Relaxed surfaces of GeS2 (P42/nmc)

Miller indices refer to the conventional cell with roughly a = 3.5 Å, c = 11.0 Å. A slab's termination, or an adsorbate's site, needn't be the most stable one. Unless it was free, the lattice is the bulk crystal's, which may come from another functional.

A (001) slab (2 Ge and 4 S atoms), relaxed in r2SCAN+rVV10:
6
Lattice="3.476 0 0 0 3.476 0 0 0 22.2184" pbc="T T F"
S 1.738 0 6.944
Ge 1.738 1.738 8.351
S 0 1.738 9.758
S 1.738 0 12.461
Ge 0 0 13.868
S 0 1.738 15.274
